Relaxed structures from a DFT study of an O vacancy near the interface of orthorhombic Hf0.5Zr0.5O2(100) on amorphous Al2O3

They can include metastable forms and reference structures, such as a clean host or a free molecule. Learned potentials proposed many of the starting structures, and made any amorphous part.

A reaction's end (Al54H2Hf25O180Zr25), relaxed in r2SCAN:
286
Lattice="11.3069 0 0 0.0483 11.343 0 0 0 24.4208" pbc="T T T"
O 6.198 1.588 0.1
O 7.108 3.966 0.069
O 3.621 8.183 0.106
O 7.506 8.693 0.101
O 4.489 10.763 0.088
O 1.396 3.406 0.169
O 4.686 4.475 0.217
O 8.62 6.122 0.157
O 10.073 10.077 0.376
O 8.936 2.167 0.453
O 11.125 6.449 0.51
O 1.81 10.985 0.519
Zr 6.418 11.1 0.953
Zr 1.914 1.647 1.145
Zr 4.147 6.389 1.05
Zr 8.865 4.264 1.155
Zr 11.1 8.317 1.233
Hf 1.08 5.071 1.418
Hf 9.871 0.621 1.543
Hf 5.545 3.046 1.462
Hf 7.551 7.226 1.502
Hf 3.255 9.735 1.463
O 3.789 1.82 1.805
O 10.66 4.023 2.047
O 8.17 10.952 1.958
O 1.556 8.595 2.051
O 5.94 6.168 2.212
O 9.444 7.934 2.418
O 0.414 1.145 2.493
O 2.8 5.646 2.523
O 5.091 10.224 2.473
O 7.317 3.418 2.562
O 6.069 1.223 2.703
O 3.878 8.007 2.723
O 1.637 3.401 2.783
O 8.38 5.683 2.79
O 10.578 10.292 2.851
O 0.375 6.414 3.088
O 7.103 8.552 3.103
O 2.648 10.948 3.121
O 9.39 1.774 3.194
O 4.879 3.946 3.212
Zr 4.355 0.656 3.729
Zr 8.806 9.688 3.719
Zr 11.146 2.908 3.78
Zr 2.124 7.442 3.783
Zr 6.603 5.141 3.865
Hf 7.562 1.858 4.079
Hf 3.077 4.099 4.113
Hf 9.885 6.398 4.079
Hf 5.341 8.673 4.092
Hf 0.809 10.917 4.101
O 3.173 2.032 4.638
O 10 4.358 4.639
O 0.951 8.882 4.625
O 7.709 11.141 4.624
O 5.457 6.627 4.681
O 0.157 1.301 5.132
O 2.418 5.841 5.119
O 9.223 8.127 5.094
O 4.696 10.409 5.132
O 6.935 3.547 5.183
O 5.782 1.329 5.367
O 1.301 3.584 5.401
O 8.105 5.859 5.384
O 3.576 8.128 5.36
O 10.371 10.402 5.415
O 8.859 2.049 5.808
O 4.339 4.297 5.835
O 11.129 6.589 5.809
O 6.627 8.877 5.81
O 2.086 11.092 5.867
Zr 1.935 1.827 6.409
Zr 8.76 4.106 6.41
Zr 4.25 6.375 6.404
Zr 11.031 8.674 6.404
Zr 6.499 10.95 6.429
Hf 9.996 0.639 6.732
Hf 0.988 5.191 6.717
Hf 7.784 7.468 6.712
Hf 3.288 9.687 6.723
Hf 5.505 2.883 6.758
O 6.11 6.3 7.232
O 1.572 8.5 7.227
O 10.605 4.035 7.293
O 8.343 10.839 7.29
O 3.735 1.738 7.378
O 0.46 1.161 7.748
O 7.256 3.459 7.73
O 2.747 5.708 7.702
O 9.559 7.978 7.756
O 5.071 10.23 7.835
O 6.136 1.197 8.001
O 1.669 3.435 8.044
O 8.475 5.703 8
O 3.973 7.956 7.994
O 10.716 10.253 8.025
O 9.402 1.83 8.45
O 4.912 4.101 8.451
O 0.412 6.296 8.484
O 7.191 8.542 8.469
O 2.71 10.538 8.534
Zr 11.135 2.899 9.023
Zr 6.619 5.231 8.994
Zr 2.163 7.455 8.985
Zr 4.152 0.592 9.094
Zr 8.926 9.748 9.054
Hf 9.92 6.4 9.333
Hf 7.569 1.89 9.356
Hf 3.137 4.102 9.357
Hf 5.399 8.673 9.41
Hf 0.913 10.928 9.392
O 5.443 6.649 9.891
O 0.917 8.788 9.931
O 7.817 11.206 9.93
O 10.109 4.408 10.026
O 2.518 5.812 10.233
O 3.656 2.278 10.261
O 7.046 3.656 10.273
O 0.02 1.275 10.384
O 9.316 8.131 10.397
O 8.078 5.927 10.549
O 1.345 3.529 10.643
O 4.723 10.409 10.642
O 5.919 1.36 10.707
O 3.518 8.153 10.68
O 10.367 10.429 10.666
O 6.828 8.968 11.027
O 8.84 2.097 11.159
Zr 1.936 1.603 11.338
O 4.473 4.427 11.316
O 11.066 6.634 11.259
O 1.97 10.821 11.362
Zr 11.086 8.739 11.612
Zr 8.566 4.152 11.656
Zr 4.071 6.362 11.662
Zr 6.629 10.948 11.657
Hf 7.868 7.412 11.848
Hf 0.737 5.02 11.888
Hf 10.068 0.758 12.045
Hf 5.186 2.69 12.115
Hf 3.389 9.609 12.152
O 5.941 7.051 12.44
O 10.391 4.136 12.683
O 2.256 5.976 12.703
O 8.479 10.813 12.663
O 3.39 1.877 12.79
O 0.407 1.646 12.901
O 7.021 3.381 12.929
O 1.41 8.567 12.883
O 8.234 5.797 13.128
O 6.043 0.885 13.193
O 9.398 8.199 13.21
O 10.936 10.355 13.316
O 5.305 9.689 13.407
O 3.712 7.698 13.455
O 9.419 1.963 13.86
Al 10.96 2.95 13.934
O 1.319 3.901 13.866
Al 5.409 7.76 13.975
Al 9.291 9.915 14.003
O 2.89 10.424 13.969
Al 2.804 2.846 14.149
O 4.321 3.751 14.135
Al 2.011 7.152 14.08
Al 7.865 2.648 14.282
H 7.415 7.983 14.301
Al 1.202 9.909 14.258
O 0.217 6.389 14.512
H 7.17 8.676 14.475
Al 6.424 0.188 14.758
Al 7.598 5.601 14.76
O 5.852 6.034 14.778
Al 10.054 7.346 14.756
Al 4.229 9.93 15.074
Al 4.389 5.1 15.201
O 7.906 10.422 15.154
O 2.699 5.803 15.345
O 7.064 1.657 15.433
O 8.077 4.036 15.4
Al 0.922 4.944 15.405
O 1.615 8.415 15.353
O 10.152 9.011 15.466
O 2.205 2.173 15.569
O 10.785 3.826 15.591
O 5.233 8.431 15.594
O 8.765 6.606 15.706
O 0.791 10.967 15.69
O 5.142 11.258 15.846
Al 1.609 0.94 16.545
O 3.259 9.932 16.587
Al 9.355 3.88 16.67
Al 11.086 9.929 16.673
Al 8.235 10.213 16.912
O 4.389 4.833 16.955
Al 2.253 8.617 16.998
Al 7.317 1.895 17.128
Al 6.063 8.079 17.116
O 1.144 5.202 17.23
O 9.059 2.24 17.322
O 7.812 8.568 17.337
O 9.814 10.822 17.448
Al 2.893 5.626 17.504
O 6.606 6.383 17.455
Al 4.352 11.014 17.52
O 7.293 0.198 17.696
Al 8.525 6.832 17.674
O 2.792 0.677 17.849
O 0.417 1.33 17.808
O 6.43 3.158 17.789
O 3.123 7.344 17.797
Al 5.893 4.775 17.901
O 0.783 9.161 17.892
O 9.012 5.041 17.96
O 5.333 9.408 17.989
O 10.315 7.154 18.232
Al 10.052 1.103 18.312
Al 0.181 5.838 18.578
O 5.078 0.341 18.994
Al 1.633 1.08 19.187
O 3.111 5.324 19.321
Al 0.043 8.307 19.328
Al 6.892 0.094 19.42
O 1.205 6.963 19.485
O 5.848 4.873 19.667
O 7.985 6.77 19.704
Al 5.008 9.185 19.671
O 10.204 2.139 19.805
O 1.68 2.837 19.756
O 10.844 4.742 19.793
Al 3.055 7.211 19.78
O 8.84 0.192 19.901
O 5.008 7.441 19.868
O 3.23 9.171 19.876
Al 9.042 5.122 19.966
O 0.528 11.175 20.008
O 9.821 8.887 20.14
O 6.839 1.604 20.35
O 8.103 3.7 20.315
Al 3.059 3.863 20.264
Al 6.31 6.398 20.327
Al 4.432 1.062 20.449
O 4.452 2.813 20.365
Al 0.093 3.214 20.426
O 6.43 10.031 20.359
O 2.761 0.52 20.5
Al 6.273 3.343 20.522
Al 8.61 1.988 20.629
Al 10.252 10.574 20.661
Al 2.049 10.223 20.755
O 0.82 8.915 20.978
Al 8.9 7.684 21.149
O 9.307 5.982 21.575
O 3.036 7.16 21.805
O 2.525 4.292 21.948
O 4.994 0.291 21.967
O 7.735 8.696 22.033
O 0.226 2.767 22.133
O 6.415 6.227 22.068
Al 6.318 10.309 22.111
O 6.252 3.485 22.315
O 8.753 2.047 22.39
O 0.462 6.338 22.442
Al 0.269 8.096 22.42
O 2.771 10.095 22.425
O 10.274 10.569 22.409
O 5.287 8.889 22.522
Al 2.125 5.895 22.65
Al 3.585 8.55 22.801
Al 1.8 2.981 22.927
O 9.863 7.983 22.899
Al 3.636 0.135 23.114
Al 6.578 7.769 23.095
Al 10.053 5.994 23.298
O 2.734 1.598 23.39
Al 7.341 2.471 23.445
Al 10.189 2.466 23.411
Al 6.049 4.962 23.41
Al 8.84 9.581 23.409
O 7.438 10.879 23.376
O 10.023 4.218 23.771
O 0.811 8.937 23.83
Al 0.243 10.678 23.822
O 11.137 1.099 24.234
O 5.912 6.679 24.317
O 2.414 5.841 24.377

A reaction's end (Al54H2Hf25O180Zr25), relaxed in r2SCAN:
286
Lattice="11.3069 0 0 0.0483 11.343 0 0 0 24.4208" pbc="T T T"
O 6.183 1.594 0.088
O 7.097 3.964 0.06
O 3.613 8.186 0.11
O 7.523 8.685 0.101
O 4.474 10.778 0.088
O 1.382 3.404 0.164
O 4.68 4.48 0.213
O 8.613 6.117 0.151
O 10.071 10.082 0.38
O 8.94 2.17 0.47
O 11.117 6.447 0.512
O 1.791 10.986 0.53
Zr 6.406 11.101 0.938
Zr 4.13 6.388 1.05
Zr 1.896 1.644 1.141
Zr 8.856 4.257 1.147
Zr 11.086 8.318 1.227
Hf 1.066 5.065 1.418
Hf 9.856 0.619 1.546
Hf 5.526 3.045 1.456
Hf 7.535 7.213 1.496
Hf 3.235 9.736 1.455
O 3.773 1.82 1.799
O 8.153 10.944 1.958
O 10.642 4.026 2.06
O 1.532 8.598 2.063
O 5.917 6.16 2.217
O 9.427 7.923 2.414
O 0.397 1.137 2.498
O 2.784 5.639 2.527
O 5.071 10.216 2.466
O 7.295 3.413 2.563
O 6.052 1.216 2.696
O 3.849 7.998 2.722
O 1.617 3.395 2.785
O 8.358 5.673 2.787
O 10.553 10.28 2.86
O 0.358 6.403 3.095
O 7.074 8.541 3.09
O 2.627 10.941 3.121
O 9.373 1.767 3.205
O 4.858 3.935 3.216
Zr 4.334 0.648 3.721
Zr 8.781 9.662 3.703
Zr 11.131 2.894 3.786
Zr 2.099 7.435 3.786
Zr 6.573 5.133 3.862
Hf 7.54 1.851 4.072
Hf 3.054 4.089 4.115
Hf 9.866 6.375 4.072
Hf 5.306 8.663 4.079
Hf 0.785 10.903 4.099
O 3.154 2.023 4.625
O 0.921 8.863 4.644
O 7.7 11.124 4.617
O 9.986 4.345 4.656
O 5.413 6.618 4.686
O 0.128 1.283 5.133
O 2.389 5.83 5.131
O 9.195 8.101 5.089
O 4.665 10.398 5.121
O 6.916 3.537 5.189
O 5.784 1.308 5.363
O 1.292 3.557 5.413
O 8.071 5.836 5.373
O 3.529 8.138 5.373
O 10.347 10.377 5.437
O 8.826 2.03 5.821
O 4.324 4.293 5.842
O 11.105 6.572 5.814
O 6.609 8.858 5.774
O 2.064 11.086 5.841
Zr 1.939 1.792 6.42
Zr 8.72 4.092 6.416
Zr 4.201 6.372 6.403
Zr 10.985 8.64 6.405
Zr 6.492 10.907 6.381
Hf 9.962 0.626 6.729
Hf 5.475 2.877 6.748
Hf 0.938 5.15 6.73
Hf 7.746 7.433 6.701
Hf 3.237 9.709 6.744
O 6.06 6.273 7.243
O 3.778 1.708 7.3
O 10.561 3.986 7.299
O 1.507 8.603 7.303
O 8.301 10.826 7.3
O 0.44 1.108 7.745
O 2.708 5.656 7.718
O 7.241 3.417 7.771
O 9.503 7.96 7.773
O 5.032 10.198 7.8
O 6.152 1.142 8.021
O 8.438 5.685 7.992
O 3.86 7.948 7.98
O 1.588 3.391 8.059
O 10.62 10.209 8.051
O 7.135 8.535 8.396
O 9.377 1.774 8.477
O 4.884 3.981 8.489
O 0.347 6.306 8.463
O 2.68 10.795 8.524
Zr 6.603 5.193 9.021
Zr 2.096 7.383 9.008
Zr 4.419 0.57 9.076
Zr 11.069 2.89 9.054
Zr 8.804 9.719 9.08
Hf 0.809 10.819 9.298
Hf 7.565 1.875 9.429
Hf 3.086 4.007 9.36
Hf 9.839 6.451 9.368
Hf 5.342 8.584 9.374
O 5.298 6.524 9.821
O 3.19 1.967 9.918
O 0.904 8.803 9.932
O 10.083 4.445 10.004
O 7.735 11.179 10.008
O 2.409 5.725 10.249
O 0.186 1.213 10.304
O 7.017 3.634 10.35
O 9.282 8.174 10.467
O 4.734 10.329 10.538
O 8.026 5.978 10.555
O 5.743 1.392 10.669
O 1.297 3.478 10.715
O 3.479 8.062 10.68
O 10.363 10.46 10.682
O 6.743 8.813 10.852
O 8.949 2.143 11.093
O 4.331 4.217 11.244
O 11.081 6.662 11.221
O 2.059 10.908 11.219
Zr 1.911 1.565 11.509
Zr 8.604 4.249 11.641
Zr 4.054 6.256 11.641
Zr 11.047 8.757 11.65
Zr 6.642 10.673 11.802
Hf 0.771 5.066 11.857
Hf 10.076 0.8 12.052
Hf 7.809 7.503 12.086
Hf 3.385 9.553 12.117
Hf 5.343 2.679 12.21
O 5.865 6.881 12.355
O 10.447 4.159 12.653
O 2.282 5.976 12.725
O 8.58 11.022 12.681
O 3.423 1.937 12.768
O 1.451 8.597 12.842
O 0.448 1.679 12.942
O 7.101 3.369 12.947
H 7.423 9.226 12.927
O 8.314 5.727 13.108
O 6.077 0.84 13.195
O 5.175 9.716 13.204
O 9.56 8.202 13.261
O 10.966 10.379 13.321
O 3.766 7.682 13.488
O 9.473 2.044 13.891
O 1.362 3.912 13.897
O 2.881 10.465 13.909
Al 10.989 3.032 13.95
Al 5.539 7.652 13.957
H 7.309 7.67 14.048
Al 9.259 9.934 13.986
O 4.391 3.773 14.122
Al 2.069 7.173 14.086
Al 2.866 2.903 14.157
Al 7.957 2.779 14.348
Al 1.22 9.934 14.257
O 0.284 6.426 14.532
Al 6.513 0.295 14.807
Al 7.647 5.808 14.755
O 5.851 5.997 14.815
Al 10.158 7.424 14.832
Al 4.282 9.948 14.969
Al 4.418 5.092 15.236
O 7.971 10.53 15.172
O 1.622 8.444 15.337
O 8.092 4.19 15.41
Al 0.969 4.989 15.426
O 2.736 5.8 15.366
O 7.081 1.79 15.454
O 5.388 8.529 15.483
O 10.169 9.1 15.522
O 2.352 2.183 15.577
O 10.813 3.904 15.597
O 0.845 11.012 15.692
O 8.897 6.642 15.774
O 5.181 11.282 15.791
Al 1.704 0.962 16.525
O 3.326 9.916 16.503
Al 9.368 4.02 16.652
Al 11.14 10 16.698
Al 8.325 10.278 16.908
O 4.425 4.844 16.988
Al 6.165 8.153 17.025
Al 2.292 8.64 16.979
Al 7.364 1.965 17.158
O 9.111 2.344 17.255
O 1.177 5.218 17.257
O 6.659 6.455 17.425
O 7.893 8.642 17.353
Al 2.926 5.639 17.529
O 9.889 10.926 17.488
Al 4.405 10.996 17.47
O 7.37 0.261 17.706
Al 8.578 6.894 17.703
O 2.833 0.623 17.843
O 0.522 1.431 17.77
O 6.483 3.216 17.837
O 3.133 7.36 17.795
Al 5.955 4.843 17.895
O 0.829 9.188 17.892
O 5.364 9.403 17.944
O 9.013 5.091 18.006
Al 10.158 1.248 18.182
O 10.366 7.172 18.261
Al 0.221 5.848 18.615
O 5.117 0.334 18.953
Al 1.693 1.082 19.182
O 3.129 5.337 19.341
Al 0.087 8.331 19.339
Al 6.93 0.087 19.43
O 1.236 6.976 19.516
Al 5.014 9.193 19.625
O 5.892 4.925 19.661
O 7.999 6.819 19.713
O 10.191 2.092 19.77
O 1.692 2.831 19.772
O 10.86 4.721 19.793
Al 3.077 7.226 19.794
O 5.008 7.459 19.884
O 3.241 9.187 19.856
Al 9.052 5.126 19.969
O 0.562 11.2 19.999
O 8.752 0.147 20.066
O 9.86 8.906 20.145
O 6.805 1.624 20.334
O 4.466 2.835 20.335
O 8.132 3.687 20.32
Al 3.064 3.87 20.273
Al 6.329 6.445 20.34
O 6.414 10.021 20.345
Al 4.504 1.078 20.421
Al 0.085 3.179 20.413
O 2.821 0.53 20.491
Al 6.287 3.374 20.486
Al 8.592 1.951 20.637
Al 10.261 10.605 20.662
Al 2.079 10.243 20.751
O 0.853 8.936 20.987
Al 8.919 7.708 21.143
O 9.319 5.997 21.568
O 3.052 7.167 21.818
O 5.03 0.305 21.962
O 2.518 4.293 21.955
O 7.747 8.72 22.032
O 0.209 2.748 22.124
O 6.435 6.249 22.077
Al 6.344 10.301 22.097
O 6.242 3.512 22.291
O 8.735 2.052 22.401
O 0.466 6.354 22.443
Al 0.278 8.115 22.419
O 2.793 10.107 22.423
O 10.31 10.575 22.414
O 5.305 8.9 22.55
Al 2.126 5.902 22.651
Al 3.602 8.562 22.804
Al 1.785 2.977 22.92
O 9.869 7.993 22.902
Al 3.661 0.154 23.09
Al 6.594 7.78 23.106
Al 10.056 5.999 23.294
O 2.725 1.596 23.386
Al 7.304 2.485 23.416
Al 10.176 2.464 23.417
Al 6.046 4.977 23.405
Al 8.849 9.59 23.409
O 7.441 10.879 23.388
O 10.025 4.22 23.771
O 0.816 8.939 23.841
Al 0.247 10.683 23.827
O 11.132 1.105 24.244
O 5.907 6.687 24.325
O 2.404 5.84 24.381

A reaction's end (Al54H2Hf25O180Zr25), relaxed in r2SCAN:
286
Lattice="11.3069 0 0 0.0483 11.343 0 0 0 24.4208" pbc="T T T"
O 6.198 1.588 0.099
O 7.108 3.966 0.069
O 3.621 8.183 0.106
O 7.506 8.693 0.101
O 4.489 10.763 0.087
O 1.395 3.406 0.169
O 4.685 4.475 0.217
O 8.62 6.122 0.157
O 10.073 10.077 0.376
O 8.936 2.166 0.452
O 11.125 6.448 0.51
O 1.81 10.985 0.519
Zr 6.418 11.1 0.952
Zr 1.914 1.647 1.145
Zr 4.146 6.389 1.05
Zr 8.864 4.264 1.155
Zr 11.1 8.317 1.233
Hf 1.08 5.071 1.418
Hf 9.87 0.621 1.543
Hf 5.545 3.046 1.462
Hf 7.551 7.226 1.502
Hf 3.255 9.735 1.463
O 3.789 1.82 1.805
O 10.659 4.022 2.047
O 8.169 10.951 1.958
O 1.556 8.595 2.05
O 5.939 6.168 2.212
O 9.444 7.934 2.418
O 0.414 1.145 2.493
O 2.8 5.646 2.523
O 5.091 10.224 2.473
O 7.317 3.418 2.562
O 6.069 1.223 2.702
O 3.877 8.007 2.723
O 1.636 3.401 2.783
O 8.38 5.683 2.79
O 10.577 10.292 2.851
O 0.375 6.414 3.088
O 7.102 8.551 3.103
O 2.648 10.948 3.121
O 9.39 1.774 3.194
O 4.879 3.946 3.212
Zr 4.354 0.656 3.729
Zr 8.806 9.687 3.719
Zr 11.146 2.908 3.78
Zr 2.123 7.442 3.783
Zr 6.602 5.141 3.865
Hf 7.562 1.858 4.078
Hf 3.077 4.099 4.113
Hf 9.885 6.398 4.079
Hf 5.341 8.673 4.092
Hf 0.809 10.917 4.101
O 3.172 2.032 4.638
O 10 4.358 4.639
O 0.951 8.882 4.624
O 7.709 11.141 4.624
O 5.457 6.627 4.681
O 0.157 1.301 5.132
O 2.418 5.841 5.119
O 9.223 8.127 5.093
O 4.696 10.409 5.132
O 6.935 3.547 5.183
O 5.782 1.329 5.367
O 1.301 3.584 5.4
O 8.105 5.859 5.384
O 3.575 8.128 5.36
O 10.371 10.402 5.415
O 8.859 2.049 5.808
O 4.339 4.297 5.835
O 11.128 6.589 5.809
O 6.627 8.877 5.81
O 2.086 11.092 5.867
Zr 1.935 1.826 6.408
Zr 8.76 4.106 6.41
Zr 4.25 6.375 6.404
Zr 11.031 8.674 6.404
Zr 6.499 10.95 6.429
Hf 9.996 0.639 6.732
Hf 0.988 5.191 6.716
Hf 7.784 7.468 6.712
Hf 3.288 9.687 6.723
Hf 5.505 2.883 6.758
O 6.11 6.3 7.232
O 1.572 8.5 7.227
O 10.605 4.035 7.293
O 8.343 10.839 7.29
O 3.736 1.737 7.377
O 0.46 1.161 7.748
O 7.256 3.459 7.731
O 2.747 5.708 7.702
O 9.559 7.978 7.756
O 5.071 10.23 7.835
O 6.136 1.197 8
O 1.669 3.435 8.044
O 8.475 5.703 8
O 3.973 7.956 7.994
O 10.716 10.253 8.025
O 9.402 1.83 8.45
O 4.912 4.101 8.451
O 0.412 6.296 8.484
O 7.191 8.542 8.47
O 2.71 10.537 8.534
Zr 11.135 2.899 9.023
Zr 6.619 5.231 8.994
Zr 2.163 7.455 8.985
Zr 4.152 0.592 9.094
Zr 8.926 9.748 9.054
Hf 9.92 6.4 9.333
Hf 7.569 1.891 9.356
Hf 3.136 4.102 9.356
Hf 5.399 8.674 9.41
Hf 0.913 10.927 9.392
O 5.443 6.65 9.891
O 0.917 8.788 9.931
O 7.817 11.206 9.93
O 10.108 4.408 10.026
O 2.518 5.812 10.233
O 3.655 2.278 10.259
O 7.046 3.656 10.273
O 0.021 1.275 10.383
O 9.316 8.131 10.397
O 8.078 5.927 10.549
O 1.344 3.53 10.643
O 4.723 10.409 10.642
O 5.919 1.36 10.706
O 3.518 8.153 10.68
O 10.366 10.428 10.666
O 6.827 8.968 11.027
O 8.841 2.098 11.159
Zr 1.936 1.603 11.336
O 4.473 4.427 11.317
O 11.065 6.634 11.259
O 1.969 10.82 11.363
Zr 11.086 8.739 11.612
Zr 8.566 4.152 11.656
Zr 4.071 6.362 11.661
Zr 6.629 10.948 11.657
Hf 7.868 7.411 11.848
Hf 0.736 5.02 11.889
Hf 10.069 0.757 12.044
Hf 5.187 2.69 12.115
Hf 3.389 9.609 12.152
O 5.941 7.05 12.441
O 10.39 4.136 12.684
O 2.256 5.977 12.703
O 8.479 10.813 12.662
O 3.39 1.877 12.789
O 0.407 1.646 12.9
O 7.022 3.381 12.929
O 1.41 8.567 12.883
O 8.234 5.797 13.128
O 6.043 0.885 13.193
O 9.398 8.199 13.21
O 10.936 10.355 13.315
O 5.306 9.689 13.407
O 3.711 7.698 13.455
O 9.419 1.962 13.86
Al 10.961 2.95 13.934
O 1.319 3.901 13.865
Al 5.408 7.759 13.975
Al 9.291 9.915 14.003
O 2.889 10.424 13.969
Al 2.804 2.845 14.149
O 4.321 3.75 14.136
Al 2.011 7.152 14.08
Al 7.866 2.648 14.282
H 7.415 7.984 14.304
Al 1.202 9.909 14.258
O 0.217 6.389 14.512
H 7.17 8.678 14.471
Al 6.423 0.188 14.758
Al 7.598 5.6 14.76
O 5.851 6.033 14.778
Al 10.054 7.346 14.756
Al 4.228 9.929 15.074
Al 4.389 5.1 15.201
O 7.906 10.423 15.154
O 2.699 5.802 15.344
O 7.064 1.657 15.432
O 8.079 4.036 15.399
Al 0.923 4.944 15.404
O 1.615 8.415 15.353
O 10.152 9.011 15.465
O 2.202 2.172 15.567
O 10.785 3.825 15.591
O 5.232 8.431 15.594
O 8.764 6.606 15.705
O 0.791 10.967 15.69
O 5.142 11.258 15.845
Al 1.609 0.94 16.544
O 3.258 9.932 16.587
Al 9.356 3.879 16.67
Al 11.085 9.929 16.673
Al 8.235 10.213 16.912
O 4.388 4.833 16.956
Al 2.253 8.617 16.998
Al 7.317 1.895 17.127
Al 6.063 8.079 17.116
O 1.144 5.202 17.23
O 9.059 2.24 17.321
O 7.812 8.568 17.336
O 9.814 10.821 17.448
Al 2.892 5.626 17.505
O 6.606 6.383 17.455
Al 4.352 11.014 17.52
O 7.293 0.198 17.696
Al 8.525 6.832 17.672
O 2.792 0.678 17.848
O 0.417 1.329 17.808
O 6.43 3.159 17.788
O 3.122 7.343 17.797
Al 5.893 4.775 17.901
O 0.783 9.161 17.892
O 9.013 5.041 17.959
O 5.333 9.408 17.989
O 10.315 7.154 18.231
Al 10.052 1.103 18.312
Al 0.18 5.839 18.577
O 5.078 0.341 18.994
Al 1.633 1.08 19.186
O 3.111 5.324 19.322
Al 0.043 8.307 19.328
Al 6.891 0.094 19.419
O 1.205 6.963 19.485
O 5.848 4.873 19.667
O 7.984 6.77 19.704
Al 5.008 9.185 19.671
O 10.204 2.139 19.805
O 1.68 2.837 19.756
O 10.844 4.742 19.792
Al 3.054 7.211 19.78
O 8.84 0.192 19.9
O 5.008 7.44 19.868
O 3.229 9.171 19.876
Al 9.041 5.122 19.966
O 0.528 11.175 20.008
O 9.821 8.887 20.14
O 6.839 1.604 20.35
O 8.103 3.7 20.315
Al 3.059 3.863 20.264
Al 6.31 6.398 20.327
Al 4.432 1.062 20.449
O 4.451 2.813 20.365
Al 0.093 3.214 20.426
O 6.43 10.031 20.359
O 2.761 0.52 20.499
Al 6.273 3.343 20.522
Al 8.61 1.988 20.629
Al 10.252 10.574 20.661
Al 2.049 10.223 20.755
O 0.819 8.915 20.977
Al 8.9 7.684 21.149
O 9.307 5.982 21.575
O 3.036 7.161 21.804
O 2.524 4.292 21.948
O 4.993 0.291 21.967
O 7.735 8.696 22.033
O 0.226 2.767 22.133
O 6.415 6.227 22.068
Al 6.318 10.309 22.111
O 6.252 3.485 22.315
O 8.753 2.047 22.39
O 0.462 6.338 22.442
Al 0.269 8.096 22.42
O 2.771 10.095 22.425
O 10.274 10.569 22.409
O 5.287 8.889 22.522
Al 2.124 5.895 22.65
Al 3.585 8.55 22.801
Al 1.8 2.981 22.927
O 9.862 7.983 22.899
Al 3.636 0.135 23.114
Al 6.578 7.769 23.095
Al 10.052 5.994 23.298
O 2.734 1.598 23.39
Al 7.342 2.471 23.446
Al 10.189 2.466 23.411
Al 6.049 4.962 23.41
Al 8.839 9.581 23.409
O 7.438 10.879 23.376
O 10.023 4.218 23.771
O 0.811 8.937 23.829
Al 0.242 10.678 23.822
O 11.137 1.099 24.234
O 5.912 6.679 24.317
O 2.414 5.841 24.376
